Relaxed structures from a DFT study of Al on Ti's site in a stack of monoclinic ZrO2(010) between TiN(001) electrodes with 5.5 more O per nm²

They can include metastable forms and reference structures, such as a clean host or a free molecule. Learned potentials proposed many of the starting structures, and made any amorphous part.

A periodic cell (AlN60O124Ti59Zr56), relaxed in r2SCAN:
300
Lattice="10.6607 0 0 3.6445 10.1684 0 0.5174 -0.2549 30.6042" pbc="T T T"
N 4.843 1.287 0.144
N 11.261 2.233 0.112
N 7.223 3.013 0.147
N 11.963 6.381 0.137
Ti 9.877 6.643 0.056
N 6.121 9.826 0.107
N 8.938 0.391 0.191
N 3.059 3.877 0.19
N 9.573 4.677 0.239
N 5.411 5.606 0.19
N 7.84 7.222 0.226
N 3.687 8.113 0.2
N 10.231 8.921 0.216
Ti 11.334 2.127 2.127
N 0.365 0.06 2.217
Ti 8.984 0.471 2.193
N 6.888 0.897 2.188
Ti 4.801 1.325 2.177
N 2.74 1.742 2.185
N 9.266 2.565 2.189
Ti 7.209 2.984 2.191
N 5.127 3.442 2.163
Ti 3.044 3.806 2.219
N 11.66 4.266 2.164
Ti 9.591 4.64 2.243
N 7.504 5.118 2.204
Ti 5.423 5.565 2.249
N 3.374 5.999 2.191
Ti 11.979 6.397 2.242
N 9.904 6.798 2.205
N 5.765 7.694 2.202
Ti 3.692 8.164 2.215
N 12.283 8.511 2.193
N 8.154 9.359 2.159
Ti 6.063 9.856 2.186
Ti 7.839 7.238 2.251
Ti 10.231 8.953 2.254
N 8.951 0.469 4.338
Ti 6.89 0.888 4.328
N 4.817 1.31 4.306
Ti 2.748 1.737 4.32
N 11.342 2.16 4.311
Ti 9.271 2.576 4.332
N 7.21 3.001 4.326
Ti 5.135 3.43 4.316
N 3.067 3.856 4.322
Ti 11.679 4.25 4.297
N 9.593 4.679 4.335
Ti 7.509 5.112 4.298
N 5.444 5.564 4.333
Ti 3.371 5.974 4.314
N 11.969 6.381 4.33
Ti 9.892 6.803 4.327
N 7.826 7.244 4.349
Ti 5.758 7.682 4.346
N 3.687 8.108 4.334
N 10.211 8.934 4.34
Ti 8.152 9.375 4.285
N 6.069 9.804 4.304
Ti 0.348 0.075 4.366
Ti 12.284 8.518 4.358
Ti 8.948 0.501 6.442
Ti 4.829 1.276 6.422
N 2.756 1.749 6.443
Ti 3.061 3.837 6.45
Ti 9.555 4.662 6.436
N 7.524 5.115 6.37
Ti 11.967 6.341 6.426
Ti 3.651 8.1 6.42
Ti 10.173 8.931 6.439
N 8.135 9.377 6.399
Ti 6.083 9.858 6.395
N 0.328 0.064 6.486
N 6.889 0.869 6.457
Ti 11.342 2.18 6.48
N 9.29 2.563 6.475
Ti 7.251 3.033 6.489
N 5.165 3.428 6.453
N 11.68 4.26 6.452
Ti 5.493 5.539 6.454
N 3.369 5.985 6.487
N 9.885 6.78 6.481
Ti 7.831 7.221 6.505
N 5.738 7.714 6.476
N 12.263 8.516 6.496
N 4.852 1.349 8.417
N 3.141 3.812 8.425
N 5.41 5.559 8.396
N 11.918 6.42 8.419
N 5.961 9.839 8.434
N 11.374 2.146 8.486
N 7.217 2.85 8.476
N 9.709 4.6 8.454
N 7.881 7.36 8.476
Ti 5.648 7.953 8.503
N 10.185 8.933 8.47
N 8.926 0.507 8.607
Ti 5.225 3.353 8.552
Ti 9.867 6.577 8.637
N 3.656 8.103 8.611
Ti 6.927 0.894 8.708
Ti 12.225 8.435 8.69
Ti 0.254 0.171 8.776
Ti 3.366 5.93 8.872
Ti 2.885 1.623 9.022
Ti 9.333 2.743 9.027
Ti 11.795 4.233 8.994
Ti 8.312 9.182 9.096
Al 6.315 5.86 9.96
O 3.61 0.336 10.322
O 2.207 5.252 10.331
O 6.178 7.628 10.413
O 5.061 3.271 10.491
O 10.71 3.594 10.519
O 10.059 6.246 10.525
O 6.812 0.834 10.63
O 11.989 8.575 10.584
O 10.749 0.51 10.66
O 2.454 2.545 10.667
O 4.614 5.845 10.693
O 8.936 8.659 10.802
O 7.304 4.79 10.852
O 8.614 2.51 10.958
Zr 8.769 0.286 11.525
Zr 3.531 4.312 11.564
Zr 9.154 4.65 11.612
Zr 6.516 2.634 11.799
Zr 11.525 2.169 11.982
Zr 10.546 7.633 11.977
Zr 7.889 9.908 12.049
Zr 5.156 7.271 12.211
O 4.925 1.415 12.84
O 9.029 6.326 12.831
O 3.542 6.173 12.858
O 10.062 1.112 13.016
O 2.192 0.989 13.112
O 2.262 3.583 13.092
O 10.345 3.654 13.12
O 5.006 3.807 13.105
O 6.71 8.649 13.107
O 12.013 8.907 13.052
O 7.484 1.161 13.151
O 7.713 3.733 13.197
O 4.098 8.675 13.181
O 11.567 6.366 13.344
O 9.38 8.861 13.276
O 6.308 6.245 13.468
Zr 13.252 7.452 14.104
Zr 3.604 2.334 14.18
Zr 8.934 2.349 14.221
Zr 8.002 7.353 14.24
Zr 6.238 4.563 14.647
Zr 11.571 4.67 14.602
Zr 5.334 9.678 14.587
Zr 10.729 9.752 14.652
O 3.451 0.6 15.279
O 2.545 5.741 15.35
O 8.715 0.675 15.428
O 7.906 5.695 15.409
O 2.15 3.229 15.704
O 4.8 3.227 15.67
O 10.159 3.275 15.686
O 3.89 8.327 15.69
O 6.551 8.331 15.726
O 9.238 8.313 15.736
O 11.889 8.349 15.709
O 7.478 3.2 15.777
O 0.772 0.667 15.983
O 6.065 0.672 16.014
O 10.583 5.733 16.049
O 5.255 5.698 16.074
Zr 3.544 4.641 16.767
Zr 8.902 4.614 16.823
Zr 8.017 9.704 16.785
Zr 13.37 9.704 16.789
Zr 11.531 2.348 17.217
Zr 5.309 7.419 17.223
Zr 10.648 7.433 17.232
Zr 6.183 2.338 17.251
O 4.452 1.257 17.925
O 9.821 1.263 17.941
O 3.588 6.348 17.924
O 8.945 6.34 17.952
O 2.289 3.729 18.264
O 4.954 3.728 18.337
O 7.627 3.725 18.309
O 10.297 3.729 18.339
O 4.1 8.821 18.343
O 6.763 8.803 18.267
O 12.098 8.809 18.262
O 9.426 8.826 18.351
O 1.803 1.249 18.66
O 7.127 1.247 18.68
O 6.255 6.343 18.698
O 11.592 6.346 18.698
Zr 3.514 2.337 19.389
Zr 8.859 2.325 19.398
Zr 7.988 7.418 19.401
Zr 13.325 7.421 19.398
Zr 6.229 4.618 19.841
Zr 11.559 4.623 19.835
Zr 5.374 9.702 19.836
Zr 10.701 9.696 19.841
O 3.462 0.606 20.529
O 8.787 0.607 20.538
O 2.635 5.687 20.529
O 7.956 5.689 20.539
O 2.126 3.224 20.941
O 4.792 3.217 20.878
O 10.115 3.224 20.875
O 3.94 8.301 20.883
O 6.597 8.306 20.946
O 9.267 8.298 20.886
O 11.932 8.303 20.938
O 7.459 3.226 20.976
O 0.773 0.619 21.268
O 6.128 0.6 21.295
O 5.299 5.68 21.315
O 10.618 5.684 21.305
Zr 3.57 4.603 22.005
Zr 8.895 4.602 22.019
Zr 8.034 9.685 22.002
Zr 13.378 9.695 21.997
Zr 6.186 2.336 22.443
Zr 11.506 2.349 22.433
Zr 10.657 7.411 22.433
Zr 5.337 7.402 22.456
O 4.48 1.228 23.144
O 9.798 1.235 23.187
O 3.609 6.318 23.154
O 8.93 6.331 23.153
O 2.299 3.73 23.493
O 7.65 3.719 23.55
O 10.303 3.73 23.536
O 4.083 8.785 23.527
O 6.758 8.777 23.487
O 9.422 8.793 23.535
O 12.086 8.803 23.47
O 4.974 3.71 23.556
O 1.816 1.238 23.807
O 7.151 1.272 23.882
O 6.257 6.306 23.934
O 11.621 6.32 23.881
Zr 3.516 2.313 24.583
Zr 8.886 2.337 24.647
Zr 7.964 7.374 24.615
Zr 13.296 7.379 24.593
Zr 5.305 9.733 25.017
Zr 10.67 9.721 24.977
Zr 6.271 4.568 25.106
Zr 11.596 4.628 25.082
O 3.328 0.62 25.735
O 7.912 5.724 25.838
O 8.635 0.704 25.881
O 2.61 5.689 25.88
O 4.83 3.132 26.082
O 2.185 3.174 26.136
O 10.215 3.281 26.053
O 3.833 8.308 26.051
O 9.193 8.296 26.089
O 11.877 8.39 26.09
O 6.482 8.349 26.19
O 5.87 0.55 26.335
O 11.237 0.674 26.311
O 7.523 3.241 26.306
O 10.56 5.847 26.402
O 5.187 5.607 26.463
Zr 7.888 9.668 27.21
Zr 13.303 9.678 27.245
Zr 3.607 4.416 27.28
Zr 9.076 4.673 27.277
Zr 5.11 7.337 27.517
Zr 6.221 2.117 27.56
Zr 11.562 2.251 27.635
Zr 10.575 7.644 27.592
O 4.432 1.147 28.377
O 4.192 8.916 28.472
O 10.027 3.303 28.573
O 2.06 3.781 28.63
O 12.259 8.368 28.632
O 2.091 0.791 28.659
O 7.441 0.935 28.676
O 10.214 0.976 28.7
O 5.286 3.515 28.702
O 3.895 5.987 28.666
O 9.132 8.785 28.667
O 7.769 4.818 28.77
O 10.136 6.156 28.812
O 6.571 7.587 28.789
Ti 0.765 -0.126 29.965
Ti 3.353 1.222 30.053
Ti 9.799 2.383 30.248
Ti 7.393 0.733 30.476
Ti 12.298 3.997 30.525
Ti 7.967 4.868 30.532
Ti 12.682 8.283 30.534
Ti 5.521 3.322 30.575
Ti 3.889 5.875 30.568
Ti 6.353 7.433 30.597
Ti 8.806 9.01 30.586

A periodic cell (AlN60O124Ti59Zr56), relaxed in r2SCAN:
300
Lattice="10.6607 0 0 3.6445 10.1684 0 0.5174 -0.2549 30.6042" pbc="T T T"
Ti 5.825 7.683 -0.003
N 4.835 1.283 0.139
N 11.252 2.234 0.109
N 7.213 3.013 0.144
N 11.955 6.379 0.136
Ti 9.869 6.64 0.052
N 6.112 9.827 0.1
N 8.932 0.392 0.188
N 3.051 3.878 0.188
N 9.566 4.677 0.236
N 5.404 5.605 0.184
N 7.836 7.216 0.218
N 3.678 8.112 0.195
N 10.224 8.924 0.211
Ti 11.326 2.13 2.129
N 8.144 9.357 2.148
N 0.357 0.058 2.212
Ti 8.979 0.474 2.191
N 6.881 0.898 2.182
Ti 4.79 1.325 2.171
N 2.731 1.739 2.178
N 9.256 2.566 2.185
Ti 7.203 2.986 2.179
N 5.117 3.44 2.157
Ti 3.034 3.812 2.215
N 11.65 4.269 2.163
Ti 9.579 4.643 2.241
N 7.495 5.117 2.2
Ti 5.416 5.565 2.246
N 3.363 5.999 2.189
Ti 11.97 6.389 2.239
N 9.896 6.798 2.201
Ti 7.83 7.238 2.242
N 5.756 7.694 2.191
Ti 3.679 8.162 2.211
N 12.275 8.511 2.188
Ti 10.229 8.95 2.247
Ti 6.045 9.856 2.169
N 8.945 0.469 4.333
Ti 6.889 0.884 4.319
N 4.807 1.306 4.289
Ti 2.728 1.733 4.312
N 11.329 2.157 4.306
Ti 9.263 2.577 4.327
N 7.202 3.001 4.316
Ti 5.127 3.432 4.313
N 3.053 3.853 4.312
Ti 11.665 4.25 4.297
N 9.582 4.681 4.336
Ti 7.498 5.118 4.298
N 5.433 5.563 4.332
Ti 3.363 5.981 4.315
N 11.957 6.385 4.327
Ti 9.879 6.805 4.323
N 7.817 7.243 4.342
Ti 5.752 7.68 4.316
N 3.68 8.105 4.338
Ti 12.269 8.521 4.345
N 10.202 8.934 4.332
Ti 8.141 9.368 4.267
N 6.061 9.796 4.298
Ti 0.34 0.064 4.369
Ti 8.938 0.504 6.435
N 6.882 0.871 6.443
Ti 4.806 1.23 6.367
N 2.741 1.724 6.4
N 5.145 3.412 6.415
Ti 3.031 3.841 6.416
Ti 9.544 4.665 6.444
N 7.51 5.117 6.366
Ti 11.947 6.356 6.421
Ti 3.667 8.088 6.433
Ti 10.172 8.933 6.429
N 8.125 9.372 6.386
Ti 6.063 9.814 6.43
N 0.325 0.052 6.503
Ti 11.335 2.169 6.467
N 9.282 2.567 6.469
Ti 7.254 3.025 6.498
N 11.665 4.265 6.468
Ti 5.491 5.582 6.452
N 3.355 5.983 6.504
N 9.868 6.789 6.482
Ti 7.808 7.254 6.513
N 5.735 7.696 6.466
N 12.261 8.518 6.485
N 4.835 1.318 8.406
Ti 5.092 3.24 8.401
N 3.124 3.72 8.398
N 5.377 5.589 8.386
N 11.889 6.449 8.407
N 5.963 9.818 8.421
N 11.381 2.146 8.487
N 7.195 2.856 8.458
N 9.691 4.609 8.46
N 7.865 7.449 8.463
N 10.192 8.947 8.461
N 8.923 0.51 8.601
Ti 9.846 6.608 8.648
N 3.651 8.086 8.611
Ti 0.269 0.121 8.731
Ti 6.953 0.921 8.704
Ti 5.736 7.87 8.703
Ti 12.194 8.454 8.693
Ti 3.34 6.022 8.8
Ti 11.786 4.247 8.929
Ti 2.816 1.632 9.04
Ti 9.37 2.748 9.045
Ti 8.307 9.252 9.072
Al 5.996 5.165 10.025
O 3.618 0.384 10.319
O 2.229 5.248 10.263
O 5.197 3.528 10.429
O 10.746 3.602 10.506
O 10.086 6.268 10.53
O 6.079 7.968 10.496
O 10.747 0.534 10.649
O 6.823 0.864 10.628
O 11.992 8.589 10.584
O 2.516 2.564 10.72
O 4.58 5.959 10.714
O 8.944 8.687 10.791
O 7.38 4.913 10.932
O 8.624 2.538 10.961
Zr 8.789 0.295 11.514
Zr 3.479 4.394 11.601
Zr 9.2 4.666 11.618
Zr 6.521 2.598 11.872
Zr 11.531 2.159 11.969
Zr 10.552 7.652 11.986
Zr 7.866 9.88 12.027
Zr 5.211 7.307 12.216
O 4.917 1.406 12.802
O 3.564 6.173 12.881
O 9.076 6.326 12.867
O 10.061 1.11 13.014
O 2.187 0.998 13.126
O 2.272 3.609 13.11
O 10.366 3.644 13.126
O 5.023 3.796 13.085
O 12.026 8.912 13.056
O 7.486 1.157 13.16
O 7.721 3.71 13.217
O 4.12 8.678 13.198
O 6.73 8.654 13.165
O 11.598 6.365 13.334
O 9.385 8.872 13.278
O 6.342 6.242 13.477
Zr 13.268 7.458 14.11
Zr 3.609 2.332 14.172
Zr 8.954 2.345 14.237
Zr 8.024 7.348 14.257
Zr 11.578 4.679 14.611
Zr 5.345 9.68 14.608
Zr 6.248 4.571 14.655
Zr 10.735 9.742 14.662
O 3.459 0.612 15.288
O 8.721 0.672 15.435
O 2.547 5.75 15.364
O 7.906 5.695 15.432
O 2.156 3.233 15.707
O 4.806 3.231 15.66
O 10.165 3.28 15.695
O 3.901 8.332 15.704
O 9.253 8.318 15.744
O 11.9 8.347 15.716
O 7.485 3.202 15.788
O 6.564 8.336 15.753
O 0.775 0.674 15.991
O 6.07 0.676 16.013
O 10.582 5.741 16.05
O 5.258 5.702 16.077
Zr 3.551 4.642 16.77
Zr 8.908 4.613 16.836
Zr 8.024 9.707 16.794
Zr 13.378 9.705 16.8
Zr 11.54 2.352 17.224
Zr 5.318 7.42 17.234
Zr 10.657 7.433 17.242
Zr 6.191 2.339 17.255
O 4.461 1.259 17.931
O 9.829 1.264 17.949
O 3.598 6.345 17.935
O 8.957 6.34 17.965
O 2.297 3.73 18.269
O 4.962 3.729 18.336
O 7.634 3.726 18.319
O 10.305 3.731 18.345
O 4.107 8.821 18.35
O 6.772 8.806 18.282
O 12.105 8.809 18.268
O 9.433 8.828 18.354
O 1.811 1.249 18.663
O 7.135 1.246 18.68
O 6.266 6.341 18.7
O 11.603 6.344 18.7
Zr 3.52 2.338 19.393
Zr 8.865 2.325 19.404
Zr 7.994 7.419 19.407
Zr 13.332 7.42 19.403
Zr 6.234 4.618 19.845
Zr 11.564 4.624 19.841
Zr 5.381 9.703 19.842
Zr 10.706 9.698 19.846
O 3.464 0.609 20.537
O 8.788 0.609 20.545
O 2.636 5.689 20.537
O 7.957 5.691 20.548
O 2.131 3.224 20.944
O 4.797 3.218 20.879
O 10.119 3.225 20.879
O 3.945 8.302 20.887
O 9.272 8.299 20.889
O 11.936 8.304 20.941
O 7.463 3.226 20.98
O 6.602 8.307 20.951
O 0.773 0.621 21.269
O 6.129 0.603 21.295
O 5.3 5.682 21.315
O 10.619 5.686 21.305
Zr 3.574 4.602 22.009
Zr 8.898 4.602 22.024
Zr 8.037 9.686 22.007
Zr 13.381 9.695 22.001
Zr 6.189 2.336 22.446
Zr 11.509 2.349 22.435
Zr 10.66 7.411 22.436
Zr 5.341 7.402 22.459
O 4.486 1.227 23.149
O 9.803 1.234 23.192
O 3.615 6.316 23.159
O 8.936 6.33 23.158
O 2.302 3.729 23.495
O 10.306 3.729 23.538
O 4.086 8.784 23.528
O 6.761 8.777 23.491
O 9.425 8.792 23.536
O 12.089 8.802 23.471
O 4.977 3.709 23.557
O 7.653 3.718 23.552
O 1.82 1.236 23.805
O 7.155 1.27 23.881
O 6.262 6.304 23.934
O 11.625 6.318 23.878
Zr 3.517 2.311 24.584
Zr 8.888 2.335 24.649
Zr 7.966 7.373 24.616
Zr 13.298 7.378 24.593
Zr 5.305 9.733 25.018
Zr 10.671 9.721 24.978
Zr 6.272 4.568 25.107
Zr 11.596 4.628 25.082
O 3.326 0.62 25.736
O 7.911 5.725 25.842
O 8.633 0.703 25.884
O 2.609 5.689 25.88
O 4.829 3.131 26.081
O 2.184 3.173 26.136
O 10.214 3.282 26.054
O 3.833 8.308 26.05
O 9.194 8.298 26.088
O 11.877 8.388 26.089
O 6.482 8.348 26.19
O 5.868 0.55 26.333
O 11.234 0.675 26.308
O 7.522 3.24 26.305
O 10.558 5.847 26.397
O 5.184 5.606 26.461
Zr 7.887 9.666 27.209
Zr 13.303 9.675 27.245
Zr 3.605 4.415 27.277
Zr 9.077 4.673 27.276
Zr 5.111 7.336 27.516
Zr 6.22 2.116 27.558
Zr 11.558 2.251 27.633
Zr 10.575 7.643 27.591
O 4.429 1.146 28.375
O 4.194 8.917 28.468
O 10.023 3.301 28.573
O 2.054 3.782 28.628
O 12.258 8.367 28.631
O 2.087 0.794 28.657
O 7.437 0.935 28.675
O 10.21 0.974 28.698
O 5.278 3.514 28.698
O 3.888 5.987 28.662
O 9.129 8.783 28.663
O 7.764 4.814 28.764
O 10.133 6.153 28.806
O 6.567 7.584 28.79
Ti 0.761 -0.127 29.964
Ti 3.349 1.222 30.05
Ti 9.793 2.378 30.247
Ti 7.385 0.726 30.474
Ti 12.288 3.997 30.519
Ti 7.961 4.87 30.526
Ti 12.679 8.283 30.538
Ti 5.514 3.328 30.568
Ti 3.88 5.873 30.561
Ti 8.799 9.007 30.582
